Relaxed surfaces of Sb7Cd5In9Ni21 (P3)

Miller indices refer to the conventional cell with roughly a = 11.5 Å, c = 5.3 Å. A slab's termination, or an adsorbate's site, needn't be the most stable one. Unless it was free, the lattice is the bulk crystal's, which may come from another functional.

A (2-1-11) slab (15 Cd, 27 In, 63 Ni and 21 Sb atoms), relaxed in r2SCAN with the first 52 atoms held:
126
Lattice="12.9033 0 0 -3.0096 12.5474 0 0 0 26.2805" pbc="T T F"
Ni 6.574 11.199 10.806
Ni 1.256 12.502 10.878
Sb 3.919 12.03 10.995
In 9.241 10.845 11.122
In 1.44 9.729 11.174
Sb 6.79 8.611 11.276
Ni -1.013 10.542 11.42
Ni 9.357 8.043 11.508
Ni 4.131 9.367 11.465
Ni 1.965 7.179 11.597
In 4.525 6.57 11.713
Cd -0.664 7.735 11.763
Ni -0.434 4.904 11.927
Sb 9.968 5.502 11.969
Ni 7.361 6.014 12.054
In 7.612 3.307 12.31
Cd 2.372 4.614 12.294
Sb 0.01 2.439 12.51
Ni 5.183 4.192 12.49
Ni 2.523 1.77 12.578
Ni 10.318 2.944 12.678
In 10.637 0.204 12.842
Cd 5.414 1.412 12.873
Ni -2.464 12.433 13.023
Ni 2.7 11.057 13.124
Ni 8.172 0.919 13.16
Ni 7.872 9.983 13.155
Sb 0.176 11.86 13.275
In -2.283 9.561 13.449
In 5.414 10.801 13.357
Ni 5.639 8.113 13.599
Sb 3.026 8.551 13.74
Ni 0.456 9.305 13.712
Cd 0.719 6.366 13.929
Ni 10.931 7.002 13.994
In 8.39 7.58 13.996
Ni 8.732 4.871 14.168
Ni 3.637 6.029 14.273
Sb 6.187 5.514 14.448
In 3.82 3.29 14.507
Ni 1.218 3.718 14.555
Cd 11.532 4.443 14.574
Ni 11.878 1.562 14.79
Ni 6.56 2.865 14.862
Sb 9.223 2.393 14.979
In 1.642 1.207 15.106
In 6.744 0.091 15.159
Sb 9.084 11.521 15.26
Ni 4.292 0.905 15.405
Ni 6.426 12.277 15.449
Ni -1.252 10.953 15.492
Ni 4.259 10.089 15.581
In 0.291 6.334 6.246
In 2.366 3.414 7.576
Cd 10.253 4.397 7.592
Sb 4.808 5.826 7.635
Ni 2.324 5.969 7.711
Ni -1.613 6.82 7.782
Ni 7.199 4.995 7.938
In 5.314 0.429 8.049
Sb 7.685 2.559 7.998
Ni -0.054 4.455 8.039
Cd 0.015 1.662 8.079
In 2.202 8.477 8.141
Sb 10.661 9.162 8.113
Sb 7.341 11.675 8.232
Ni 10.044 1.669 8.272
Ni 5.028 3.194 8.298
Ni 2.948 1.195 8.637
Ni 9.887 11.42 8.723
Ni 7.941 0.02 8.776
In 5.117 9.562 8.753
Cd 0.029 11.015 8.806
In 8.839 6.799 8.904
Ni 6.303 7.246 9.19
Ni 2.843 10.718 9.174
Ni -0.187 8.24 9.319
Ni 8.205 9.362 9.268
Ni 3.486 4.935 9.777
Sb 0.943 5.805 9.803
Ni 11.281 5.925 9.896
Ni 11.473 0.493 10.029
Cd 11.418 3.251 9.995
Ni 8.811 4.293 9.958
In 6.192 4.693 10.148
Ni 6.378 1.868 10.194
Ni 1.323 3.143 10.323
In 1.363 0.385 10.451
Sb 3.882 2.528 10.504
Cd 9.147 1.546 10.667
In 6.824 9.487 15.603
Cd 1.598 10.685 15.745
Ni 1.822 7.868 15.896
Sb -0.719 8.447 15.908
Ni 9.531 9.011 16.013
In 9.843 6.18 16.208
Cd 4.638 7.537 16.243
Sb 2.23 5.334 16.348
Ni 4.784 4.674 16.485
Ni -0.39 5.992 16.566
Ni 7.439 7.14 16.609
Ni 2.809 2.753 16.934
Ni 7.951 1.468 16.976
Ni 10.356 3.657 17.01
Ni 0.224 0.3 17.088
In 0.055 2.978 17.091
Cd 7.705 4.193 17.32
Sb 5.401 2.29 17.362
Ni 7.915 10.997 17.457
Ni 2.757 12.307 17.466
In 2.989 0.011 17.618
In 10.638 1.104 17.677
Ni 0.139 9.912 17.734
Sb 5.244 11.526 17.788
Ni 5.94 9.087 17.916
Ni 10.923 7.835 18.021
Cd 2.931 9.381 18.025
Ni 3.217 6.664 18.222
In -2.286 10.573 18.198
Ni 1 4.967 18.455
Ni 8.917 6.173 18.507
Sb 8.394 8.6 18.514
In 5.86 6.278 18.584
Cd 0.732 7.568 18.738
Sb 11.356 5.324 18.846
In 3.39 4.251 19.193

A (2-1-11) slab (15 Cd, 27 In, 63 Ni and 21 Sb atoms), relaxed in r2SCAN with the first 64 atoms held:
126
Lattice="12.9033 0 0 -3.0096 12.5474 0 0 0 26.2805" pbc="T T F"
In 3.39 4.251 5.838
Sb 11.356 5.324 6.185
Cd 0.732 7.568 6.292
In 5.86 6.278 6.447
Ni 8.917 6.173 6.523
Sb 8.394 8.6 6.517
Ni 1 4.967 6.575
Ni 3.217 6.664 6.808
In -2.286 10.573 6.832
Ni 10.923 7.835 7.009
Cd 2.931 9.381 7.006
Ni 5.94 9.087 7.115
Sb 5.244 11.526 7.242
Ni 0.139 9.912 7.296
In 2.989 0.011 7.413
In 10.638 1.104 7.353
Ni 7.915 10.997 7.574
Ni 2.757 12.307 7.565
Sb 5.401 2.29 7.668
Cd 7.705 4.193 7.711
Ni 0.224 0.3 7.943
In 0.055 2.978 7.939
Ni 10.356 3.657 8.02
Ni 7.951 1.468 8.055
Ni 2.809 2.753 8.096
Ni 7.439 7.14 8.422
Ni 4.784 4.674 8.545
Ni -0.39 5.992 8.465
Sb 2.23 5.334 8.682
In 9.843 6.18 8.823
Cd 4.638 7.537 8.787
Ni 9.531 9.011 9.018
Ni 1.822 7.868 9.134
Sb -0.719 8.447 9.123
Cd 1.598 10.685 9.285
In 6.824 9.487 9.428
Ni 4.259 10.089 9.449
Ni -1.252 10.953 9.538
Ni 4.292 0.905 9.626
Ni 6.426 12.277 9.582
Sb 9.084 11.521 9.77
In 6.744 0.091 9.872
In 1.642 1.207 9.924
Sb 9.223 2.393 10.051
Ni 11.878 1.562 10.24
Ni 6.56 2.865 10.169
In 3.82 3.29 10.524
Ni 1.218 3.718 10.476
Cd 11.532 4.443 10.456
Sb 6.187 5.514 10.582
Ni 3.637 6.029 10.757
Ni 8.732 4.871 10.862
Ni 10.931 7.002 11.036
In 8.39 7.58 11.035
Cd 0.719 6.366 11.101
Sb 3.026 8.551 11.29
Ni 0.456 9.305 11.318
Ni 5.639 8.113 11.432
In -2.283 9.561 11.582
In 5.414 10.801 11.673
Sb 0.176 11.86 11.755
Ni 8.172 0.919 11.871
Ni 7.872 9.983 11.875
Ni 2.7 11.057 11.907
Ni -2.479 12.306 11.98
Cd 5.41 1.403 12.166
Ni 10.274 2.91 12.338
In 10.709 0.157 12.363
Sb 0.045 2.434 12.402
Ni 2.477 1.701 12.475
Ni 5.043 4.589 12.569
In 7.526 3.327 12.691
Cd 2.411 4.622 12.739
Ni 7.278 6.086 12.889
Ni -0.413 4.839 13.067
Sb 9.881 5.443 13.096
Ni 1.899 7.291 13.208
Cd -0.851 7.768 13.345
Ni 9.233 7.929 13.448
Ni 4.147 9.374 13.513
Ni -0.897 10.573 13.564
Sb 6.756 8.533 13.788
In 4.279 6.805 14.015
In 9.313 10.576 14.001
In 1.47 9.609 14.124
Sb 3.833 11.869 14.086
Ni 1.21 12.333 14.109
Cd 9.069 1.471 14.347
Ni 6.479 11.061 14.297
In 1.247 0.321 14.566
Sb 3.846 2.363 14.56
Ni 1.293 3.081 14.664
Ni 6.349 1.736 14.821
In 6.172 4.638 14.849
Ni 11.401 0.291 15.012
Cd 11.411 3.106 14.952
Ni 8.797 4.159 15.123
Sb 0.96 5.818 15.12
Ni 11.278 5.79 15.123
Ni 3.434 4.717 15.32
Ni -0.211 8.135 15.808
Ni 6.268 7.18 15.922
Ni 8.121 9.246 15.856
Ni 2.834 10.667 16.06
In 8.817 6.683 16.154
Cd -0.092 10.953 16.291
Ni 4.903 12.481 16.262
Ni 2.831 1.076 16.422
In 5.093 9.484 16.379
Ni 9.862 11.302 16.376
Ni 10.002 1.563 16.727
Ni 5.032 3.109 16.723
Ni -0.05 4.391 16.849
Cd -0.06 1.57 16.946
Sb 7.304 11.577 16.875
In 5.233 0.387 17.039
Sb 7.65 2.463 17.028
Sb 10.611 9.042 17.045
Ni 7.138 4.892 17.082
In 2.128 8.44 17.106
Ni 11.263 6.687 17.242
Ni 2.271 5.894 17.263
In 2.306 3.323 17.439
Cd 10.296 4.238 17.418
Sb 4.755 5.721 17.412
In 0.251 6.153 18.772

A (2-1-11) slab with H added as an adsorbate (15 Cd, 1 H, 27 In, 63 Ni and 21 Sb atoms), relaxed in r2SCAN with the first 65 atoms held:
127
Lattice="12.9033 0 0 -3.0096 12.5474 0 0 0 26.2805" pbc="T T F"
In 0.291 6.334 4.996
In 2.366 3.414 6.326
Cd 10.253 4.397 6.342
Sb 4.808 5.826 6.385
Ni 2.324 5.969 6.461
Ni -1.613 6.82 6.532
Sb 7.685 2.559 6.748
Ni 7.199 4.995 6.688
In 5.314 0.429 6.799
Cd 0.015 1.662 6.829
Ni -0.054 4.455 6.789
In 2.202 8.477 6.891
Sb 10.661 9.162 6.863
Ni 10.044 1.669 7.022
Ni 5.028 3.194 7.048
Sb 7.341 11.675 6.982
Ni 2.948 1.195 7.387
Ni 7.941 0.02 7.526
In 5.117 9.562 7.503
Ni 9.887 11.42 7.473
Cd 0.029 11.015 7.556
In 8.839 6.799 7.654
Ni 6.303 7.246 7.94
Ni 2.843 10.718 7.924
Ni 8.205 9.362 8.018
Ni -0.187 8.24 8.069
Ni 3.486 4.935 8.527
Sb 0.943 5.805 8.553
Ni 11.281 5.925 8.646
Cd 11.418 3.251 8.745
Ni 8.811 4.293 8.708
Ni 11.473 0.493 8.779
Ni 6.378 1.868 8.944
In 6.192 4.693 8.898
Ni 1.323 3.143 9.073
In 1.363 0.385 9.201
Sb 3.882 2.528 9.254
Cd 9.147 1.546 9.417
Ni 6.574 11.199 9.556
Ni 1.256 12.502 9.628
Sb 3.919 12.03 9.745
In 1.44 9.729 9.924
In 9.241 10.845 9.872
Sb 6.79 8.611 10.026
Ni 4.131 9.367 10.215
Ni -1.013 10.542 10.17
Ni 1.965 7.179 10.347
Ni 9.357 8.043 10.258
In 4.525 6.57 10.463
Cd -0.664 7.735 10.513
Ni -0.434 4.904 10.677
Sb 9.968 5.502 10.719
Ni 7.361 6.014 10.804
Cd 2.372 4.614 11.044
In 7.612 3.307 11.06
Ni 5.183 4.192 11.24
Ni 2.523 1.77 11.328
Sb 0.01 2.439 11.26
Ni 10.318 2.944 11.428
In 10.637 0.204 11.592
Cd 5.414 1.412 11.623
Ni -2.464 12.433 11.773
Ni 8.172 0.919 11.91
Ni 7.872 9.983 11.905
Ni 2.7 11.057 11.874
Sb 0.184 11.861 11.97
In -2.237 9.51 12.214
Ni 5.769 8.048 12.3
Sb 3.009 8.488 12.348
In 5.293 10.835 12.315
Ni 10.887 6.816 12.588
Ni 0.524 9.364 12.584
Cd 0.614 6.433 12.67
In 8.442 7.614 12.732
Ni 8.788 4.803 12.873
Ni 3.823 6.086 12.982
Ni 1.254 3.683 13.198
Sb 6.31 5.558 13.277
In 3.948 3.153 13.392
Ni 11.736 1.622 13.464
Ni 6.659 3.045 13.505
Cd 11.621 4.345 13.499
In 1.579 1.237 13.822
Sb 9.214 2.431 13.909
Ni -1.206 11.128 14.041
In 6.574 0.5 14.139
Sb 9.169 11.688 14.076
Ni 6.591 12.462 14.202
In 6.922 9.63 14.363
Cd 2.101 10.598 14.416
Ni 1.897 7.863 14.569
Ni 9.664 9.21 14.76
Sb 2.231 5.364 14.917
In 9.925 6.202 14.885
Cd 4.669 7.819 14.885
Sb -0.496 8.821 14.929
Ni 4.783 10.942 15.12
Ni 4.843 4.866 15.205
Ni 7.482 7.207 15.188
Ni -0.266 6.291 15.304
Ni 2.499 2.852 15.581
Ni 5.144 2.376 15.709
Ni 0.403 0.373 15.939
In -0.036 3.017 16.032
Ni 10.209 3.714 15.959
Ni 8.082 1.2 16.109
In 3.343 0.408 16.152
Cd 7.46 3.933 16.196
Ni 8.155 11.016 16.291
In 10.743 1.094 16.514
Ni 2.821 12.104 16.505
Ni 0.735 10.397 16.596
Ni 10.926 7.793 16.676
Ni 6.137 9.165 16.696
Ni 3.395 6.551 16.805
Cd 3.311 9.349 16.912
In -1.939 10.675 17.005
Ni 1.201 5.029 17.11
Ni 8.866 6.04 17.102
In 5.997 6.394 17.2
Sb 8.566 8.564 17.168
Cd 1.018 7.666 17.384
Sb 5.65 11.579 17.358
In 3.768 4.019 17.504
Sb 11.483 5.398 17.524
H 1.908 11.161 17.479
Sb 6.23 1.663 17.831

A (2-1-11) slab with H added as an adsorbate (15 Cd, 1 H, 27 In, 63 Ni and 21 Sb atoms), relaxed in r2SCAN with the first 65 atoms held:
127
Lattice="12.9033 0 0 -3.0096 12.5474 0 0 0 26.2805" pbc="T T F"
In 0.291 6.334 4.996
In 2.366 3.414 6.326
Cd 10.253 4.397 6.342
Sb 4.808 5.826 6.385
Ni 2.324 5.969 6.461
Ni -1.613 6.82 6.532
Sb 7.685 2.559 6.748
Ni 7.199 4.995 6.688
In 5.314 0.429 6.799
Cd 0.015 1.662 6.829
Ni -0.054 4.455 6.789
In 2.202 8.477 6.891
Sb 10.661 9.162 6.863
Ni 10.044 1.669 7.022
Ni 5.028 3.194 7.048
Sb 7.341 11.675 6.982
Ni 2.948 1.195 7.387
Ni 7.941 0.02 7.526
In 5.117 9.562 7.503
Ni 9.887 11.42 7.473
Cd 0.029 11.015 7.556
In 8.839 6.799 7.654
Ni 6.303 7.246 7.94
Ni 2.843 10.718 7.924
Ni 8.205 9.362 8.018
Ni -0.187 8.24 8.069
Ni 3.486 4.935 8.527
Sb 0.943 5.805 8.553
Ni 11.281 5.925 8.646
Cd 11.418 3.251 8.745
Ni 8.811 4.293 8.708
Ni 11.473 0.493 8.779
Ni 6.378 1.868 8.944
In 6.192 4.693 8.898
Ni 1.323 3.143 9.073
In 1.363 0.385 9.201
Sb 3.882 2.528 9.254
Cd 9.147 1.546 9.417
Ni 6.574 11.199 9.556
Ni 1.256 12.502 9.628
Sb 3.919 12.03 9.745
In 1.44 9.729 9.924
In 9.241 10.845 9.872
Sb 6.79 8.611 10.026
Ni 4.131 9.367 10.215
Ni -1.013 10.542 10.17
Ni 1.965 7.179 10.347
Ni 9.357 8.043 10.258
In 4.525 6.57 10.463
Cd -0.664 7.735 10.513
Ni -0.434 4.904 10.677
Sb 9.968 5.502 10.719
Ni 7.361 6.014 10.804
Cd 2.372 4.614 11.044
In 7.612 3.307 11.06
Ni 5.183 4.192 11.24
Ni 2.523 1.77 11.328
Sb 0.01 2.439 11.26
Ni 10.318 2.944 11.428
In 10.637 0.204 11.592
Cd 5.414 1.412 11.623
Ni -2.464 12.433 11.773
Ni 8.172 0.919 11.91
Ni 7.872 9.983 11.905
Ni 2.7 11.057 11.874
Sb 0.175 11.868 11.957
In -2.27 9.516 12.176
Ni 5.735 8.083 12.281
In 5.317 10.828 12.306
Sb 2.983 8.515 12.36
Cd 0.629 6.423 12.649
Ni 10.891 6.843 12.619
Ni 0.518 9.376 12.569
In 8.412 7.588 12.748
Ni 8.778 4.827 12.88
Ni 3.786 6.122 12.963
Ni 1.255 3.624 13.208
Sb 6.271 5.546 13.216
In 3.975 3.175 13.443
Ni 11.781 1.62 13.455
Ni 6.703 3.019 13.511
Cd 11.63 4.35 13.473
In 1.629 1.191 13.869
Sb 9.268 2.487 13.933
Ni -1.233 11.104 14.025
Sb 9.125 11.67 14.039
In 6.665 0.462 14.083
Ni 6.529 12.488 14.24
In 6.939 9.523 14.377
Cd 1.98 10.688 14.433
Ni 1.841 7.882 14.608
Ni 9.662 9.188 14.714
Sb -0.614 8.722 14.786
Sb 2.209 5.343 14.879
In 9.908 6.187 14.887
Cd 4.59 7.891 14.878
Ni 4.736 10.783 15.028
Ni 4.843 5.106 15.228
Ni -0.297 6.238 15.278
Ni 7.31 6.855 15.308
Ni 2.498 2.806 15.623
Ni 5.133 2.483 15.734
Ni 0.297 0.376 15.909
Ni 8.073 1.448 16.028
In -0.059 3.033 16.012
Cd 7.242 4.134 16.128
Ni 10.131 3.733 16.206
In 3.454 0.376 16.268
Ni 8.158 10.993 16.255
Ni 3.004 12.187 16.417
In 10.725 1.107 16.541
Ni 0.46 10.294 16.459
Ni 10.926 7.799 16.687
Ni 6.097 9.225 16.713
Ni 3.167 6.673 16.761
Cd 3.112 9.463 16.879
In -2.063 10.657 16.946
Ni 1.212 5.038 17.096
Sb 8.495 8.453 17.081
Ni 9.088 5.919 17.17
Sb 5.549 11.687 17.186
H 9.038 4.323 17.271
In 5.67 6.663 17.369
Cd 0.84 7.746 17.39
In 3.744 4.103 17.461
Sb -1.28 5.473 17.62
Sb 6.234 1.695 17.826

A (2-1-11) slab with H added as an adsorbate (15 Cd, 1 H, 27 In, 63 Ni and 21 Sb atoms), relaxed in r2SCAN with the first 64 atoms held:
127
Lattice="12.9033 0 0 -3.0096 12.5474 0 0 0 26.2805" pbc="T T F"
In 3.39 4.251 5.838
Sb 11.356 5.324 6.185
Cd 0.732 7.568 6.292
In 5.86 6.278 6.447
Ni 8.917 6.173 6.523
Sb 8.394 8.6 6.517
Ni 1 4.967 6.575
Ni 3.217 6.664 6.808
In -2.286 10.573 6.832
Ni 10.923 7.835 7.009
Cd 2.931 9.381 7.006
Ni 5.94 9.087 7.115
Sb 5.244 11.526 7.242
Ni 0.139 9.912 7.296
In 2.989 0.011 7.413
In 10.638 1.104 7.353
Ni 7.915 10.997 7.574
Ni 2.757 12.307 7.565
Sb 5.401 2.29 7.668
Cd 7.705 4.193 7.711
Ni 0.224 0.3 7.943
In 0.055 2.978 7.939
Ni 10.356 3.657 8.02
Ni 7.951 1.468 8.055
Ni 2.809 2.753 8.096
Ni 7.439 7.14 8.422
Ni 4.784 4.674 8.545
Ni -0.39 5.992 8.465
Sb 2.23 5.334 8.682
In 9.843 6.18 8.823
Cd 4.638 7.537 8.787
Ni 9.531 9.011 9.018
Ni 1.822 7.868 9.134
Sb -0.719 8.447 9.123
Cd 1.598 10.685 9.285
In 6.824 9.487 9.428
Ni 4.259 10.089 9.449
Ni -1.252 10.953 9.538
Ni 4.292 0.905 9.626
Ni 6.426 12.277 9.582
Sb 9.084 11.521 9.77
In 6.744 0.091 9.872
In 1.642 1.207 9.924
Sb 9.223 2.393 10.051
Ni 11.878 1.562 10.24
Ni 6.56 2.865 10.169
In 3.82 3.29 10.524
Ni 1.218 3.718 10.476
Cd 11.532 4.443 10.456
Sb 6.187 5.514 10.582
Ni 3.637 6.029 10.757
Ni 8.732 4.871 10.862
Ni 10.931 7.002 11.036
In 8.39 7.58 11.035
Cd 0.719 6.366 11.101
Sb 3.026 8.551 11.29
Ni 0.456 9.305 11.318
Ni 5.639 8.113 11.432
In -2.283 9.561 11.582
In 5.414 10.801 11.673
Sb 0.176 11.86 11.755
Ni 8.172 0.919 11.871
Ni 7.872 9.983 11.875
Ni 2.7 11.057 11.907
Ni -2.47 12.265 11.876
Cd 5.399 1.425 12.291
Ni 10.251 2.866 12.342
In 10.712 0.154 12.371
Sb 0.044 2.507 12.375
Ni 5.184 4.273 12.433
Ni 2.485 1.726 12.495
In 7.551 3.316 12.741
Cd 2.581 4.673 12.816
Ni 7.355 6.033 12.861
Sb 9.896 5.474 13.043
Ni -0.471 4.887 13.075
Ni 1.953 7.272 13.228
Cd -0.839 7.796 13.343
Ni 9.165 7.953 13.498
Ni 4.138 9.302 13.46
Ni -0.919 10.6 13.572
Sb 6.632 8.411 13.849
In 9.289 10.575 14.043
Sb 3.82 11.731 14.136
Ni 1.166 12.28 14.122
In 1.456 9.595 14.157
Cd 8.966 1.43 14.342
Ni 6.52 10.993 14.298
In 1.089 0.379 14.415
Ni 1.193 3.153 14.653
Sb 3.638 2.207 14.818
In 5.94 4.945 14.751
Cd 11.278 3.157 14.912
Ni 11.322 0.318 15.013
Ni 8.649 4.279 15.005
In 3.799 7.231 15.009
Sb 0.848 5.799 15.1
Ni 11.153 5.881 15.131
Ni 6.041 1.308 15.163
Ni 3.38 4.668 15.384
Ni -0.386 8.139 15.872
Ni 8.078 9.335 15.881
In 8.713 6.766 16.1
Ni 6.149 7.352 16.19
Cd -0.185 10.902 16.238
Ni 2.603 10.939 16.214
Ni 4.934 12.419 16.272
Ni 10.007 11.478 16.464
In 4.969 9.704 16.593
Ni 2.133 0.919 16.652
Ni 9.878 1.591 16.716
Ni 5.088 3.228 16.693
Sb 7.533 2.478 16.907
Ni -0.263 4.491 16.867
Sb 7.317 11.63 16.926
Cd -0.364 1.728 17.041
Ni 7.097 4.936 16.955
Ni 2.306 6.109 17.134
Sb 10.441 9.056 17.115
In 4.697 0.524 17.324
Ni 11.131 6.692 17.289
In 1.873 8.693 17.27
In 2.112 3.418 17.417
Cd 10.08 4.278 17.371
H -1.914 12.432 17.396
Sb 4.753 5.651 17.613
In 0.269 6.298 18.676

A (2-1-11) slab with H added as an adsorbate (15 Cd, 1 H, 27 In, 63 Ni and 21 Sb atoms), relaxed in r2SCAN with the first 65 atoms held:
127
Lattice="12.9033 0 0 -3.0096 12.5474 0 0 0 26.2805" pbc="T T F"
In 0.291 6.334 4.996
In 2.366 3.414 6.326
Cd 10.253 4.397 6.342
Sb 4.808 5.826 6.385
Ni 2.324 5.969 6.461
Ni -1.613 6.82 6.532
Sb 7.685 2.559 6.748
Ni 7.199 4.995 6.688
In 5.314 0.429 6.799
Cd 0.015 1.662 6.829
Ni -0.054 4.455 6.789
In 2.202 8.477 6.891
Sb 10.661 9.162 6.863
Ni 10.044 1.669 7.022
Ni 5.028 3.194 7.048
Sb 7.341 11.675 6.982
Ni 2.948 1.195 7.387
Ni 7.941 0.02 7.526
In 5.117 9.562 7.503
Ni 9.887 11.42 7.473
Cd 0.029 11.015 7.556
In 8.839 6.799 7.654
Ni 6.303 7.246 7.94
Ni 2.843 10.718 7.924
Ni 8.205 9.362 8.018
Ni -0.187 8.24 8.069
Ni 3.486 4.935 8.527
Sb 0.943 5.805 8.553
Ni 11.281 5.925 8.646
Cd 11.418 3.251 8.745
Ni 8.811 4.293 8.708
Ni 11.473 0.493 8.779
Ni 6.378 1.868 8.944
In 6.192 4.693 8.898
Ni 1.323 3.143 9.073
In 1.363 0.385 9.201
Sb 3.882 2.528 9.254
Cd 9.147 1.546 9.417
Ni 6.574 11.199 9.556
Ni 1.256 12.502 9.628
Sb 3.919 12.03 9.745
In 1.44 9.729 9.924
In 9.241 10.845 9.872
Sb 6.79 8.611 10.026
Ni 4.131 9.367 10.215
Ni -1.013 10.542 10.17
Ni 1.965 7.179 10.347
Ni 9.357 8.043 10.258
In 4.525 6.57 10.463
Cd -0.664 7.735 10.513
Ni -0.434 4.904 10.677
Sb 9.968 5.502 10.719
Ni 7.361 6.014 10.804
Cd 2.372 4.614 11.044
In 7.612 3.307 11.06
Ni 5.183 4.192 11.24
Ni 2.523 1.77 11.328
Sb 0.01 2.439 11.26
Ni 10.318 2.944 11.428
In 10.637 0.204 11.592
Cd 5.414 1.412 11.623
Ni -2.464 12.433 11.773
Ni 8.172 0.919 11.91
Ni 7.872 9.983 11.905
Ni 2.7 11.057 11.874
Sb 0.163 11.872 11.953
In -2.288 9.544 12.164
Ni 5.726 8.047 12.299
In 5.316 10.825 12.261
Sb 3.002 8.511 12.391
Ni 0.491 9.354 12.513
Cd 0.651 6.376 12.64
Ni 10.922 6.89 12.683
In 8.412 7.577 12.716
Ni 8.771 4.805 12.858
Ni 3.752 6.098 12.985
Ni 1.275 3.661 13.217
Sb 6.255 5.545 13.267
In 3.956 3.16 13.401
Ni 11.785 1.599 13.454
Ni 6.694 3.017 13.514
Cd 11.615 4.336 13.474
In 1.611 1.212 13.869
Sb 9.251 2.42 13.866
In 6.67 0.408 14.039
Sb 9.116 11.645 14.028
Ni -1.201 11.102 14.081
In 6.856 9.547 14.342
Ni 6.439 12.406 14.325
Cd 1.861 10.707 14.392
Ni 1.769 7.875 14.56
Sb -0.714 8.619 14.679
Ni 9.57 9.131 14.687
In 9.841 6.143 14.906
Sb 2.197 5.356 14.972
Cd 4.515 7.757 15.043
Ni 4.576 10.657 14.975
Ni 4.785 4.93 15.22
Ni 7.374 7.089 15.184
Ni -0.352 6.183 15.282
Ni 5.266 2.288 15.588
Ni 2.575 2.824 15.61
Ni 0.262 0.382 15.889
Ni 8.03 1.463 16.015
In -0.01 3.048 15.992
Ni 10.158 3.7 15.971
Cd 7.413 4.065 16.14
In 3.392 0.308 16.215
Ni 8.087 11.031 16.231
Ni 0.351 10.181 16.378
Ni 2.952 12.211 16.366
In 10.712 1.149 16.513
Ni 10.887 7.81 16.679
Ni 6.068 9.184 16.673
Cd 2.989 9.494 16.837
In -2.108 10.66 16.917
Ni 3.333 6.281 17.028
Sb 5.542 11.659 17.024
Ni 8.823 6.084 17.147
Sb 8.482 8.57 17.127
Ni 1.098 5.089 17.179
In 5.946 6.439 17.311
Cd 0.8 7.726 17.329
In 4.03 3.807 17.481
Sb 11.388 5.387 17.552
Sb 6.23 1.655 17.846
H 2.109 6.04 18.072

A (2-1-11) slab with H added as an adsorbate (15 Cd, 1 H, 27 In, 63 Ni and 21 Sb atoms), relaxed in r2SCAN with the first 64 atoms held:
127
Lattice="12.9033 0 0 -3.0096 12.5474 0 0 0 26.2805" pbc="T T F"
In 3.39 4.251 5.838
Sb 11.356 5.324 6.185
Cd 0.732 7.568 6.292
In 5.86 6.278 6.447
Ni 8.917 6.173 6.523
Sb 8.394 8.6 6.517
Ni 1 4.967 6.575
Ni 3.217 6.664 6.808
In -2.286 10.573 6.832
Ni 10.923 7.835 7.009
Cd 2.931 9.381 7.006
Ni 5.94 9.087 7.115
Sb 5.244 11.526 7.242
Ni 0.139 9.912 7.296
In 2.989 0.011 7.413
In 10.638 1.104 7.353
Ni 7.915 10.997 7.574
Ni 2.757 12.307 7.565
Sb 5.401 2.29 7.668
Cd 7.705 4.193 7.711
Ni 0.224 0.3 7.943
In 0.055 2.978 7.939
Ni 10.356 3.657 8.02
Ni 7.951 1.468 8.055
Ni 2.809 2.753 8.096
Ni 7.439 7.14 8.422
Ni 4.784 4.674 8.545
Ni -0.39 5.992 8.465
Sb 2.23 5.334 8.682
In 9.843 6.18 8.823
Cd 4.638 7.537 8.787
Ni 9.531 9.011 9.018
Ni 1.822 7.868 9.134
Sb -0.719 8.447 9.123
Cd 1.598 10.685 9.285
In 6.824 9.487 9.428
Ni 4.259 10.089 9.449
Ni -1.252 10.953 9.538
Ni 4.292 0.905 9.626
Ni 6.426 12.277 9.582
Sb 9.084 11.521 9.77
In 6.744 0.091 9.872
In 1.642 1.207 9.924
Sb 9.223 2.393 10.051
Ni 11.878 1.562 10.24
Ni 6.56 2.865 10.169
In 3.82 3.29 10.524
Ni 1.218 3.718 10.476
Cd 11.532 4.443 10.456
Sb 6.187 5.514 10.582
Ni 3.637 6.029 10.757
Ni 8.732 4.871 10.862
Ni 10.931 7.002 11.036
In 8.39 7.58 11.035
Cd 0.719 6.366 11.101
Sb 3.026 8.551 11.29
Ni 0.456 9.305 11.318
Ni 5.639 8.113 11.432
In -2.283 9.561 11.582
In 5.414 10.801 11.673
Sb 0.176 11.86 11.755
Ni 8.172 0.919 11.871
Ni 7.872 9.983 11.875
Ni 2.7 11.057 11.907
Ni -2.483 12.325 11.934
Cd 5.419 1.365 12.177
In 10.685 0.142 12.338
Ni 10.313 2.853 12.323
Ni 2.543 1.774 12.439
Sb 0.064 2.456 12.38
In 7.462 3.328 12.732
Cd 2.694 4.657 12.748
Ni 7.336 6.035 12.823
Ni -0.561 4.828 13.004
Sb 9.866 5.427 13.072
Ni 4.644 6.692 13.134
Ni 2.189 7.212 13.289
Cd -0.743 7.776 13.349
Ni 9.238 7.903 13.498
Ni 4.146 9.321 13.489
Ni -0.998 10.573 13.58
Sb 6.624 8.368 13.893
In 1.395 9.608 13.963
In 9.197 10.54 14.037
Ni 1.156 12.317 14.141
Sb 3.763 11.753 14.178
Cd 9.012 1.444 14.336
Ni 6.464 10.952 14.317
In 1.195 0.347 14.475
Sb 3.837 2.383 14.582
Ni 1.323 3.107 14.58
In 5.88 5.041 14.678
Ni 6.297 1.661 14.789
Ni 11.366 0.331 14.926
Cd 11.339 3.151 14.894
Ni 8.543 4.31 15.009
Sb 0.854 5.702 14.968
Ni 11.2 6.058 15.097
Ni 3.376 4.84 15.277
Ni 10.733 8.848 15.342
In 3.608 7.579 15.479
In 8.803 6.849 16.095
Ni 7.972 9.393 16.139
Ni 2.528 10.447 16.087
Ni 7.82 0.003 16.313
Cd -0.314 10.949 16.268
Ni 2.727 1.089 16.375
Ni 6.214 7.501 16.439
Ni 9.858 11.358 16.358
Ni 5.077 3.275 16.599
In 5.048 9.89 16.644
Ni 9.956 1.781 16.697
Ni 0.03 4.189 16.732
In 5.133 0.341 16.936
Cd -0.038 1.541 16.898
Sb 7.588 2.622 16.891
Ni 7.026 5.059 16.901
Sb 7.325 11.846 16.919
Ni 2.131 6.014 17.118
Ni -1.564 7.212 17.14
In 0.969 8.428 17.106
Cd 10.339 4.515 17.227
H 7.109 8.584 17.208
In 2.381 3.383 17.395
Sb 4.677 5.687 17.632
Sb 10.161 9.316 17.738
In 0.004 5.892 18.622
